Relaxed surfaces of LaBa2O3C10 (Pmmn)

Miller indices refer to the conventional cell with roughly a = 12.4 Å, b = 4.3 Å, c = 8.5 Å. A slab's termination, or an adsorbate's site, needn't be the most stable one. Unless it was free, the lattice is the bulk crystal's, which may come from another functional.

A (001) slab (8 Ba, 40 C, 4 La and 12 O atoms), relaxed in r2SCAN with the first 29 atoms held:
64
Lattice="4.3117 0 0 0 12.4364 0 0 0 29.8644" pbc="T T F"
C 2.514 0.62 13.4
C 3.953 0.62 13.4
C 0.358 1.864 13.404
C 1.798 1.864 13.404
C 2.514 3.109 13.41
C 3.954 3.109 13.41
C 0.358 4.354 13.404
C 1.798 4.354 13.404
C 2.514 5.598 13.4
C 3.953 5.598 13.4
C 0.358 9.327 13.446
C 1.798 9.327 13.446
C 0.358 6.838 13.456
C 1.797 6.838 13.456
C 2.514 8.082 13.453
C 3.954 8.082 13.453
C 2.514 10.573 13.453
C 3.954 10.573 13.453
C 0.358 11.816 13.456
C 1.797 11.816 13.456
La 3.234 9.327 16.408
Ba 3.234 1.098 16.511
Ba 3.234 5.12 16.511
O 1.078 9.327 17.242
O 3.234 7.38 17.573
O 3.234 11.274 17.573
O 1.078 1.162 17.792
O 1.078 5.056 17.792
O 3.234 3.109 18.122
La 3.234 9.327 8.016
Ba 3.234 1.093 8.078
Ba 3.234 5.125 8.078
O 1.078 9.327 8.812
O 3.234 7.379 9.13
O 3.234 11.275 9.13
O 1.078 1.161 9.323
O 1.078 5.057 9.323
O 3.234 3.109 9.641
Ba 1.078 7.303 10.45
Ba 1.078 11.351 10.45
La 1.078 3.109 10.52
Ba 1.078 7.318 18.853
Ba 1.078 11.337 18.853
La 1.078 3.109 18.955
C 0.358 1.864 21.944
C 1.798 1.864 21.944
C 2.514 3.109 21.938
C 3.953 3.109 21.938
C 0.358 4.354 21.944
C 1.798 4.354 21.944
C 2.515 0.621 21.956
C 3.953 0.621 21.956
C 2.515 5.597 21.956
C 3.953 5.597 21.956
C 0.358 6.839 21.982
C 1.798 6.839 21.982
C 2.515 8.083 21.969
C 3.953 8.083 21.969
C 0.358 9.327 21.959
C 1.798 9.327 21.959
C 2.515 10.571 21.969
C 3.953 10.571 21.969
C 0.358 11.815 21.982
C 1.798 11.815 21.982

A (211) slab (16 Ba, 80 C, 8 La and 24 O atoms), relaxed in r2SCAN with the first 47 atoms held:
128
Lattice="9.5382 0 0 3.8982 14.623 0 0 0 28.7807" pbc="T T F"
C 3.649 12.037 12.037
La 6.94 12.007 12.086
C 3.978 13.431 12.151
C 0.684 1.608 12.346
Ba 10.096 14.147 12.449
C 1.011 3.001 12.458
O 6.52 4.287 12.745
C 1.662 5.795 12.675
C 1.983 7.19 12.785
C 2.68 9.965 13.02
C 12.536 11.362 13.129
O 5.25 1.699 13.229
Ba 5.082 6.381 13.184
C 9.572 0.933 13.437
C 13.196 14.151 13.35
Ba 8.147 8.703 13.604
O 7.979 13.385 13.558
C 10.231 3.723 13.659
C 10.549 5.119 13.768
C 11.247 7.895 14.003
O 6.709 10.797 14.042
C 11.567 9.289 14.112
Ba 3.133 0.937 14.339
C 12.218 12.083 14.33
C 12.545 13.476 14.442
C 9.251 1.654 14.636
La 6.289 3.078 14.701
C 9.58 3.047 14.751
O 6.03 8.051 14.781
C 10.222 5.842 14.964
C 10.596 7.219 15.094
O 5.25 5.01 15.278
C 11.238 10.014 15.308
La 4.99 9.984 15.357
C 11.567 11.407 15.422
C 12.171 14.208 15.617
C 8.6 0.978 15.729
Ba 8.147 12.124 15.72
C 9.251 3.772 15.946
O 4.571 2.264 16.016
C 9.572 5.166 16.056
C 10.269 7.942 16.291
C 10.587 9.338 16.4
Ba 3.133 4.358 16.454
O 7.199 14.299 16.5
C 11.247 12.128 16.621
C 11.521 13.533 16.708
La 10.522 7.028 8.245
O 10.257 12.844 8.209
C 3.1 2.093 8.438
C 3.866 5.606 8.394
C 4.202 6.821 8.484
O 9.765 8.892 8.569
C 4.848 9.911 8.665
C 5.081 11.143 8.776
La 8.725 14.141 8.778
C 5.956 14.196 8.899
Ba 8.258 1.393 8.98
C 2.239 1.013 9.053
C 2.763 3.318 9.173
C 3.152 4.746 9.259
O 9.034 6.266 9.452
C 3.805 7.737 9.493
C 4.104 9.138 9.587
Ba 7.42 8.396 9.762
Ba 10.226 11.058 9.85
C 4.773 12.064 9.784
C 5.106 13.493 9.85
O 7.61 3.441 10.009
O 6.277 0.76 10.153
C 1.598 1.598 10.176
C 1.908 2.957 10.265
C 2.761 5.622 10.429
C 3.059 7.055 10.529
C 3.721 9.914 10.747
O 8.59 12.921 10.707
C 4.044 11.333 10.841
Ba 5.295 2.905 10.925
C 4.617 14.121 11.062
C 0.98 0.885 11.19
C 1.642 3.69 11.405
La 8.28 5.028 11.37
O 8.104 10.12 11.434
C 2.026 5.055 11.517
C 2.656 7.84 11.694
C 3.013 9.238 11.816
O 7.232 7.022 11.853
C 8.257 1.709 16.93
Ba 6.151 6.809 16.92
O 6.048 11.237 16.892
C 8.579 3.118 17.04
C 9.259 5.888 17.238
O 4.405 8.724 17.241
C 9.58 7.269 17.315
C 10.25 10.078 17.539
C 10.561 11.45 17.682
Ba 4.96 13.458 17.941
C 11.134 14.234 17.905
C 7.571 1.025 18.01
La 4.04 1.089 18.092
C 8.227 3.891 18.231
O 4.3 5.975 18.153
C 8.58 5.306 18.356
C 9.234 8.033 18.413
C 9.552 9.392 18.519
O 3.514 3.19 18.726
La 2.765 7.573 18.747
O 1.97 0.908 18.944
C 10.084 12.075 18.893
C 10.433 13.495 18.967
C 7.233 1.786 19.193
Ba 5.685 9.983 19.2
C 7.578 3.18 19.308
C 8.256 6.172 19.549
C 8.547 7.613 19.593
Ba 1.277 3.13 19.782
C 9.074 9.931 19.752
O 4.301 11.927 19.781
O 2.107 5.599 19.904
C 9.374 11.341 19.936
C 10.171 14.385 20.026
C 6.551 0.99 20.136
Ba 4.367 4.857 20.275
O 3.531 8.914 20.269
C 7.404 4.044 20.412
C 8.368 8.789 20.441
C 7.681 5.27 20.457
Ba 12.185 11.018 21.092

A (101) slab (8 Ba, 40 C, 4 La and 12 O atoms), relaxed in r2SCAN with the first 23 atoms held:
64
Lattice="4.3117 0 0 0 15.0682 0 0 0 29.6052" pbc="T T F"
O 1.078 13.843 12.484
C 2.514 5.681 12.811
C 3.954 5.681 12.811
C 0.358 4.65 13.508
C 1.798 4.65 13.508
Ba 3.234 9.853 13.662
O 3.234 12.422 13.857
C 2.514 3.626 14.217
C 3.954 3.626 14.217
La 1.078 12.893 14.545
O 1.078 10.629 14.683
C 0.358 2.601 14.922
C 1.797 2.601 14.922
C 2.514 1.546 15.576
C 3.953 1.546 15.576
O 3.234 8.587 15.815
La 3.234 6.322 15.953
C 0.358 0.522 16.281
C 1.798 0.522 16.281
O 1.078 6.793 16.641
Ba 1.078 9.363 16.836
C 2.514 14.566 16.99
C 3.954 14.566 16.99
O 3.234 2.38 6.973
Ba 1.078 3.399 7.295
C 0.415 12.983 8.339
C 1.741 12.983 8.339
La 3.234 0.611 8.461
C 2.517 11.838 8.713
C 3.951 11.838 8.713
O 1.078 1.577 8.929
C 0.358 10.743 9.286
C 1.798 10.743 9.286
C 2.517 9.688 9.938
C 3.951 9.688 9.938
C 0.36 8.662 10.621
C 1.795 8.662 10.621
O 3.234 0.512 10.753
C 2.516 7.652 11.331
C 3.951 7.652 11.331
Ba 3.234 13.14 11.412
Ba 1.078 1.29 11.631
C 0.361 6.671 12.079
C 1.795 6.671 12.079
C 0.364 13.574 17.718
C 1.792 13.574 17.718
O 3.234 5.071 17.909
C 2.52 12.562 18.426
C 3.948 12.562 18.426
Ba 3.234 2.615 18.5
Ba 1.078 5.787 19.091
C 0.362 11.545 19.121
C 1.794 11.545 19.121
C 2.514 10.449 19.708
C 3.953 10.449 19.708
O 1.078 3.152 19.75
C 0.362 9.31 20.186
C 1.794 9.31 20.186
C 2.578 8.177 20.54
C 3.89 8.177 20.54
O 3.234 1.31 20.871
Ba 3.234 13.834 21.279
La 1.078 1.837 21.569
O 1.078 14.713 22.022

A (101) slab (12 Ba, 60 C, 6 La and 18 O atoms), relaxed in r2SCAN with the first 20 atoms held:
96
Lattice="4.3117 0 0 0 15.0682 0 0 0 36.6272" pbc="T T F"
C 0.358 0.522 16.281
C 1.798 0.522 16.281
O 1.078 6.793 16.641
Ba 1.078 9.363 16.836
C 2.514 14.566 16.99
C 3.954 14.566 16.99
C 0.358 13.534 17.688
C 1.798 13.534 17.688
O 3.234 5.373 18.014
Ba 3.234 2.908 18.413
C 2.514 12.506 18.387
C 3.953 12.506 18.387
Ba 1.078 6.043 19.107
C 0.358 11.514 19.133
C 1.797 11.514 19.133
O 1.078 3.578 19.507
C 2.514 10.485 19.833
C 3.954 10.485 19.833
C 0.358 9.454 20.53
C 1.798 9.454 20.53
O 3.234 2.357 6.727
Ba 1.078 3.399 6.964
La 3.234 0.74 8.384
C 0.414 13.084 8.548
C 1.742 13.084 8.548
O 1.078 1.733 8.746
C 2.517 11.934 8.926
C 3.95 11.934 8.926
C 0.358 10.832 9.482
C 1.798 10.832 9.482
C 2.518 9.753 10.096
C 3.95 9.753 10.096
O 3.234 0.874 10.673
C 0.36 8.697 10.733
C 1.796 8.697 10.733
C 2.516 7.652 11.39
C 3.952 7.652 11.39
Ba 1.078 1.687 11.515
Ba 3.234 13.549 11.451
C 0.36 6.629 12.08
C 1.796 6.629 12.08
O 1.078 14.326 12.578
C 2.516 5.608 12.77
C 3.952 5.608 12.77
C 0.361 4.586 13.47
C 1.795 4.586 13.47
Ba 3.234 10.015 13.686
O 3.234 12.579 13.813
C 2.515 3.565 14.17
C 3.952 3.565 14.17
La 1.078 13.098 14.501
O 1.078 10.781 14.738
C 0.361 2.545 14.869
C 1.795 2.545 14.869
C 2.516 1.521 15.557
C 3.951 1.521 15.557
O 3.234 8.592 15.786
La 3.234 6.333 15.948
O 3.234 1.923 20.803
Ba 3.234 14.377 20.869
C 2.517 8.431 21.224
C 3.951 8.431 21.224
La 1.078 2.417 21.528
O 1.078 0.163 21.878
C 0.362 7.412 21.927
C 1.794 7.412 21.927
C 2.517 6.359 22.564
C 3.951 6.359 22.564
O 3.234 12.869 22.927
C 0.362 5.312 23.222
C 1.794 5.312 23.222
La 3.234 10.61 23.353
C 2.517 4.278 23.901
C 3.951 4.278 23.901
Ba 1.078 13.686 23.98
O 1.078 11.098 24.077
C 0.363 3.267 24.61
C 1.793 3.267 24.61
C 2.519 2.241 25.3
C 3.949 2.241 25.3
O 3.234 9.432 25.331
Ba 3.234 6.96 25.791
C 0.362 1.207 25.972
C 1.794 1.207 25.972
Ba 1.078 10.181 26.493
C 2.514 0.121 26.581
C 3.954 0.121 26.581
O 1.078 7.464 27.073
C 0.363 14.057 27.085
C 1.792 14.057 27.085
C 2.577 12.912 27.418
C 3.891 12.912 27.418
O 3.234 5.559 28.094
Ba 3.234 2.992 28.406
La 1.078 6.052 28.816
O 1.078 3.846 29.189

A (201) slab (12 Ba, 60 C, 6 La and 18 O atoms), relaxed in r2SCAN with the first 38 atoms held:
96
Lattice="4.3117 0 0 0 21.0763 0 0 0 30.8821" pbc="T T F"
Ba 1.078 11.663 12.735
C 2.514 4.785 12.92
C 3.954 4.785 12.92
C 0.358 15.352 12.941
C 1.798 15.352 12.941
Ba 3.234 8.475 13.126
O 3.234 19.833 13.805
C 0.358 4.045 13.922
C 1.798 4.045 13.922
O 1.078 9.471 13.934
C 2.514 14.623 13.951
C 3.954 14.623 13.951
Ba 1.078 20.905 14.509
La 3.234 17.744 14.689
C 2.514 3.308 14.924
C 3.953 3.308 14.924
C 0.358 13.892 14.957
C 1.797 13.892 14.957
O 1.078 18.417 15.181
O 3.234 8.59 15.701
C 2.514 13.115 15.925
C 3.953 13.115 15.925
C 0.358 2.622 15.958
C 1.797 2.622 15.958
La 1.078 9.263 16.193
Ba 3.234 6.102 16.373
C 0.358 12.384 16.931
C 1.798 12.384 16.931
O 3.234 17.535 16.948
C 2.514 1.885 16.96
C 3.954 1.885 16.96
O 1.078 7.174 17.077
Ba 1.078 18.532 17.756
C 2.514 11.654 17.941
C 3.954 11.654 17.941
C 0.358 1.145 17.962
C 1.798 1.145 17.962
Ba 3.234 15.344 18.147
Ba 3.234 1.372 7.778
O 1.078 2.321 8.446
O 3.234 13.011 8.409
C 2.582 19.38 8.362
C 3.885 19.38 8.362
Ba 1.078 14.041 8.812
C 0.367 18.467 9.117
C 1.789 18.467 9.117
C 2.583 8.174 9.456
C 3.885 8.174 9.456
La 3.234 11.072 9.64
C 2.513 17.596 9.992
C 3.955 17.596 9.992
C 0.365 7.22 10.146
C 1.791 7.22 10.146
O 1.078 11.94 10.159
O 3.234 1.771 10.296
La 1.078 2.498 10.662
C 0.363 16.803 10.947
C 1.792 16.803 10.947
C 2.514 6.303 10.966
C 3.954 6.303 10.966
Ba 3.234 20.531 11.345
C 0.365 5.506 11.92
C 1.791 5.506 11.92
O 3.234 10.71 11.916
C 2.518 16.062 11.932
C 3.95 16.062 11.932
O 1.078 0.606 12.049
O 3.234 5.324 18.833
C 2.521 0.424 18.962
C 3.947 0.424 18.962
C 0.362 10.945 18.95
C 1.794 10.945 18.95
O 1.078 16.296 18.966
Ba 1.078 6.476 19.537
C 2.519 10.204 19.935
C 3.948 10.204 19.935
C 0.358 20.704 19.916
C 1.798 20.704 19.916
La 3.234 3.433 20.22
O 1.078 4.159 20.586
O 3.234 15.067 20.723
C 2.521 19.787 20.736
C 3.946 19.787 20.736
C 0.357 9.411 20.89
C 1.799 9.411 20.89
La 1.078 15.935 21.242
C 0.427 18.833 21.426
C 1.729 18.833 21.426
C 2.522 8.539 21.765
C 3.945 8.539 21.765
Ba 3.234 12.965 22.07
O 3.234 3.609 22.436
C 0.426 7.627 22.52
C 1.73 7.627 22.52
O 1.078 13.996 22.473
Ba 1.078 4.559 23.104

A (111) slab (12 Ba, 60 C, 6 La and 18 O atoms), relaxed in r2SCAN with the first 36 atoms held:
96
Lattice="9.5382 0 0 1.9491 13.0175 0 0 0 27.879" pbc="T T F"
C 1.983 4.927 11.968
C 3.007 11.428 11.992
C 1.708 3.545 12.237
C 2.633 10.062 12.213
O 6.03 2.856 12.63
C 1.049 0.79 12.724
C 1.991 7.303 12.708
La 8.239 7.32 12.653
O 7.199 9.336 12.725
Ba 5.082 5.158 12.839
C 1.662 5.926 12.947
C 2.68 12.428 12.968
C 1.983 9.683 13.439
C 1.058 3.166 13.463
O 4.76 0.472 13.749
C 0.731 1.79 13.704
C 1.662 8.305 13.683
Ba 8.147 11.353 13.851
Ba 5.082 9 14.028
O 6.52 6.864 14.13
C 1.011 5.546 14.175
C 2.029 12.048 14.196
C 0.684 4.17 14.416
C 1.708 10.671 14.44
C 9.618 1.41 14.932
C 10.549 7.926 14.911
Ba 6.198 2.178 15.04
La 3.041 0.016 15.226
C 9.289 0.033 15.171
O 5.25 4.48 15.249
C 10.231 6.546 15.155
O 6.03 11.018 15.154
C 9.572 3.79 15.642
C 10.596 10.292 15.667
C 9.297 2.409 15.911
C 10.222 8.925 15.887
O 9.125 7.173 7.744
C 4.221 5.969 8.703
C 3.838 4.8 8.806
Ba 7.172 6.61 8.939
La 10.334 8.425 8.853
O 9.499 10.461 8.907
C 3.085 1.826 9.272
C 4.589 8.382 9.425
C 2.807 0.63 9.512
C 4.004 7.131 9.51
Ba 10.261 12.547 9.812
C 3.061 4.278 9.852
C 4.366 10.772 10.021
O 7.039 1.648 10.14
C 2.743 2.929 10.077
C 4.006 9.408 10.242
Ba 7.287 10.171 10.186
O 8.751 7.994 10.485
C 2.111 0.116 10.616
C 3.078 6.687 10.582
C 2.673 5.319 10.771
C 3.798 11.747 10.846
C 2.048 2.536 11.279
Ba 8.13 3.376 11.34
C 3.071 9.053 11.303
La 5.257 1.091 11.43
O 7.191 5.654 11.406
O 8.338 12.16 11.444
C 1.731 1.158 11.524
C 2.699 7.687 11.526
O 4.09 1.717 16.426
C 9.536 6.159 16.352
C 10.559 12.676 16.367
Ba 3.085 3.972 16.477
La 5.974 6.211 16.495
O 4.923 8.252 16.502
C 9.185 4.787 16.584
C 10.231 11.302 16.611
C 8.56 2.067 17.088
C 9.519 8.54 17.076
C 8.257 0.685 17.292
C 9.167 7.16 17.302
O 4.619 12.44 17.428
C 8.356 4.406 17.724
O 4.09 5.737 17.665
Ba 5.918 10.229 17.668
C 9.49 10.93 17.785
C 7.981 3.039 17.904
C 9.184 9.572 18.022
Ba 2.994 7.888 18.138
C 7.493 0.211 18.372
C 8.368 6.691 18.469
C 7.894 5.406 18.622
C 9.055 12.029 18.579
Ba 4.376 0.961 18.869
O 3.766 10.043 18.983
C 8.472 9.071 19.141
La 3.113 12.143 19.128
C 8.179 7.867 19.246
O 2.533 0.298 20.154

A (211) slab (16 Ba, 80 C, 8 La and 24 O atoms), relaxed in r2SCAN with the first 49 atoms held:
128
Lattice="9.5382 0 0 3.8982 14.623 0 0 0 28.6893" pbc="T T F"
La 6.94 12.007 11.892
C 3.978 13.431 11.957
C 0.684 1.608 12.151
C 1.011 3.001 12.263
Ba 10.096 14.147 12.254
C 1.662 5.795 12.481
O 6.52 4.287 12.551
C 1.983 7.19 12.59
C 2.68 9.965 12.825
C 12.536 11.362 12.935
O 5.25 1.699 13.035
Ba 5.082 6.381 12.989
C 9.572 0.933 13.243
C 13.196 14.151 13.156
Ba 8.147 8.703 13.41
O 7.979 13.385 13.364
C 10.231 3.723 13.464
C 10.549 5.119 13.574
C 11.247 7.895 13.808
O 6.709 10.797 13.848
C 11.567 9.289 13.918
Ba 3.133 0.937 14.144
C 12.218 12.083 14.135
C 12.545 13.476 14.247
C 9.251 1.654 14.442
La 6.289 3.078 14.507
C 9.58 3.047 14.556
O 6.03 8.051 14.586
C 10.222 5.842 14.77
C 10.596 7.219 14.9
O 5.25 5.01 15.083
C 11.238 10.014 15.113
La 4.99 9.984 15.163
C 11.567 11.407 15.228
C 12.171 14.208 15.422
C 8.6 0.978 15.534
Ba 8.147 12.124 15.525
O 4.571 2.264 15.822
C 9.251 3.772 15.752
C 9.572 5.166 15.861
C 10.269 7.942 16.096
C 10.587 9.338 16.206
Ba 3.133 4.358 16.26
O 7.199 14.299 16.306
C 11.247 12.128 16.427
C 11.521 13.533 16.514
O 6.03 11.362 16.635
C 8.282 1.699 16.735
Ba 6.198 6.68 16.681
O 10.003 12.752 7.929
La 10.533 7.042 8.08
C 3.866 5.731 8.195
C 4.166 6.947 8.27
O 9.731 8.897 8.383
C 4.85 9.889 8.46
C 5.098 11.145 8.555
La 8.687 14.152 8.622
C 5.658 14.109 8.703
C 2.022 0.742 8.808
Ba 8.328 1.502 8.805
C 2.833 3.53 8.965
C 3.141 4.876 9.092
O 9.023 6.274 9.273
C 3.773 7.808 9.332
C 4.08 9.178 9.42
Ba 7.378 8.403 9.536
Ba 10.181 11.032 9.647
C 4.682 11.986 9.61
C 4.952 13.37 9.692
O 7.62 3.479 9.834
O 6.293 0.777 9.868
C 1.736 1.562 9.929
C 2.077 2.951 10.013
C 2.747 5.709 10.258
C 3.043 7.113 10.362
O 8.568 12.973 10.515
C 3.692 9.917 10.582
Ba 5.307 2.937 10.738
C 3.996 11.311 10.678
C 4.61 14.113 10.867
C 1.051 0.88 10.984
C 1.702 3.67 11.196
La 8.298 5.073 11.202
O 8.115 10.146 11.225
C 2.034 5.056 11.315
C 2.646 7.861 11.522
C 3.001 9.243 11.644
O 7.222 7.036 11.666
C 3.645 12.043 11.857
C 8.602 3.089 16.83
C 9.283 5.88 17.059
O 4.501 8.737 17.063
C 9.589 7.275 17.163
C 10.244 10.067 17.385
C 10.579 11.451 17.498
Ba 4.956 13.538 17.686
C 11.171 14.262 17.687
C 7.603 1.03 17.801
La 4.05 1.103 17.904
C 8.263 3.819 18.013
O 4.34 5.977 17.952
C 8.626 5.201 18.135
C 9.224 8.016 18.337
C 9.549 9.416 18.447
O 3.536 3.214 18.527
La 2.841 7.593 18.559
O 1.978 0.958 18.742
C 10.192 12.17 18.672
C 10.507 13.563 18.743
Ba 5.722 10.046 18.919
C 7.27 1.771 18.98
C 7.617 3.137 19.096
C 8.295 5.933 19.321
C 8.569 7.307 19.402
O 4.391 11.976 19.547
Ba 1.307 3.175 19.62
C 9.238 10.224 19.646
O 2.162 5.667 19.724
C 9.553 11.571 19.781
C 10.218 14.403 19.832
C 6.584 1.008 19.953
Ba 4.437 4.849 20.088
O 3.596 8.993 20.053
C 7.392 3.923 20.253
C 7.663 5.175 20.333
C 8.286 8.151 20.495
C 8.598 9.351 20.572
Ba 12.31 11.115 20.912

A (111) slab (12 Ba, 60 C, 6 La and 18 O atoms), relaxed in r2SCAN with the first 40 atoms held:
96
Lattice="9.5382 0 0 1.9491 13.0175 0 0 0 26.6465" pbc="T T F"
C 9.251 7.169 11.23
C 8.32 0.653 11.251
O 4.76 12.354 11.296
Ba 6.198 10.217 11.398
Ba 3.133 7.864 11.574
C 8.6 4.41 11.721
O 4.571 5.727 11.676
C 9.618 10.912 11.742
C 8.273 3.033 11.963
C 9.297 9.535 11.987
C 7.669 0.274 12.478
C 8.6 6.789 12.457
Ba 4.248 1.042 12.586
C 8.282 5.41 12.702
O 4.081 9.881 12.701
C 9.289 11.914 12.718
O 3.301 3.343 12.795
La 3.041 11.897 12.773
C 7.622 2.654 13.189
C 8.647 9.155 13.213
C 8.273 7.789 13.433
C 7.348 1.273 13.458
O 2.131 0.584 13.851
La 4.34 5.048 13.874
C 7.631 5.031 13.929
O 3.301 7.063 13.946
C 8.638 11.535 13.945
Ba 1.184 2.885 14.06
C 7.302 3.653 14.168
C 8.32 10.155 14.189
C 6.698 0.894 14.684
C 7.622 7.41 14.66
C 7.302 6.032 14.904
C 8.32 12.535 14.925
O 2.811 11.217 14.97
Ba 4.248 9.081 15.072
Ba 1.184 6.727 15.249
C 6.651 3.274 15.396
O 2.622 4.591 15.35
C 7.669 9.776 15.417
Ba 4.297 8.653 8.093
C 2.087 11.961 8.305
C 1.164 5.458 8.368
C 0.87 4.266 8.533
C 1.759 10.777 8.507
O 4.605 6.23 8.564
Ba 6.552 1.915 8.675
O 5.536 10.894 8.76
C 0.332 1.404 8.908
C 1.273 7.949 8.891
C 9.415 0.101 9.11
C 10.429 6.624 9.117
La 4.833 12.85 9.092
C 9.71 3.743 9.639
C 10.599 10.261 9.609
O 4.427 1.361 9.741
O 6.128 3.864 9.695
C 10.293 8.887 9.807
C 9.432 2.36 9.86
La 6.164 6.148 10.019
Ba 3.607 3.935 10.08
C 9.642 6.171 10.289
O 5.344 8.305 10.338
C 10.606 12.674 10.291
C 9.318 4.786 10.539
C 10.264 11.298 10.528
C 8.673 2.02 11.031
C 9.574 8.537 10.997
C 6.298 1.907 15.615
C 7.346 8.407 15.65
C 6.656 5.647 16.119
C 7.602 12.158 16.108
O 2.038 8.639 16.308
C 6.314 4.271 16.356
C 7.278 10.774 16.358
La 10.756 10.797 16.628
Ba 3.774 13.009 16.567
C 5.539 1.567 16.786
C 6.627 8.057 16.84
O 1.005 2.566 16.905
O 8.842 0.063 16.951
C 5.261 0.184 17.008
C 6.321 6.684 17.037
C 5.555 3.826 17.536
C 6.491 10.321 17.53
La 2.548 4.095 17.554
C 5.101 2.523 17.738
C 6.108 8.996 17.756
O 1.845 6.05 17.887
Ba 8.419 2.012 17.972
C 5.623 6.168 18.14
O 2.777 10.715 18.083
C 6.511 12.679 18.113
C 5.295 4.984 18.341
C 6.218 11.487 18.278
Ba 3.084 8.291 18.554

A (011) slab (12 Ba, 60 C, 6 La and 18 O atoms), relaxed in r2SCAN with the first 40 atoms held:
96
Lattice="9.5382 0 0 0 12.4364 0 0 0 27.2851" pbc="T T F"
C 9.297 0.62 11.693
La 3.041 3.109 11.746
C 9.289 3.109 11.688
C 9.297 5.598 11.693
C 9.251 8.082 11.669
C 9.251 10.573 11.669
Ba 3.133 7.316 11.793
Ba 3.133 11.338 11.793
O 4.081 1.162 12.273
O 4.081 5.056 12.273
O 4.571 9.327 12.521
C 8.647 0.62 12.977
C 8.638 3.109 12.972
C 8.647 5.598 12.977
C 8.6 8.082 12.953
C 8.6 10.573 12.953
C 8.32 1.864 13.614
C 8.32 4.354 13.614
C 8.273 6.838 13.591
C 8.282 9.327 13.595
C 8.273 11.816 13.591
O 2.811 3.109 14.046
O 3.301 7.38 14.295
O 3.301 11.274 14.295
Ba 4.248 1.098 14.775
Ba 4.248 5.12 14.775
La 4.34 9.327 14.821
C 7.669 1.864 14.898
C 7.669 4.354 14.898
C 7.622 6.838 14.874
C 7.631 9.327 14.879
C 7.622 11.816 14.874
C 7.348 0.62 15.539
C 7.34 3.109 15.534
C 7.348 5.598 15.539
C 7.302 8.082 15.515
C 7.302 10.573 15.515
La 1.092 3.109 15.592
Ba 1.184 7.316 15.639
Ba 1.184 11.338 15.639
Ba 3.751 7.212 7.735
Ba 3.751 11.442 7.735
O 4.894 1.224 7.864
La 3.761 3.109 7.874
O 4.894 4.994 7.864
O 5.115 9.327 8.017
C 1.323 0.618 9.249
C 1.323 5.6 9.249
C 1.272 8.082 9.233
C 1.272 10.573 9.233
C 1.317 3.109 9.259
C 0.867 1.863 9.833
C 0.867 4.355 9.833
C 0.816 6.837 9.805
C 0.828 9.327 9.811
C 0.816 11.818 9.805
O 4.54 3.109 10.009
O 4.904 7.325 10.031
La 5.874 9.327 10.036
O 4.904 11.33 10.031
Ba 5.935 1.08 10.152
Ba 5.935 5.138 10.152
C 0.048 6.837 11.038
C 0.049 9.327 11.038
C 0.048 11.817 11.038
C 0.09 1.863 11.06
C 0.09 4.355 11.06
O 2.093 1.145 16.161
O 2.093 5.074 16.161
O 2.573 9.327 16.381
C 6.604 3.109 16.748
C 6.618 0.622 16.769
C 6.618 5.597 16.769
C 6.597 8.081 16.751
C 6.597 10.574 16.751
C 6.18 1.87 17.319
C 6.18 4.348 17.319
C 6.177 6.839 17.333
C 6.204 9.327 17.328
C 6.177 11.816 17.333
O 0.647 3.109 17.81
O 1.066 7.445 18.159
O 1.066 11.209 18.159
C 5.146 1.873 18.328
C 5.146 4.345 18.328
C 5.193 6.841 18.399
C 5.238 9.327 18.395
C 5.193 11.814 18.399
La 2.116 9.327 18.626
Ba 1.805 1.101 18.718
C 4.512 3.109 18.722
Ba 1.805 5.117 18.718
C 4.642 0.629 18.802
C 4.642 5.589 18.802
C 4.665 8.098 18.851
C 4.665 10.556 18.851
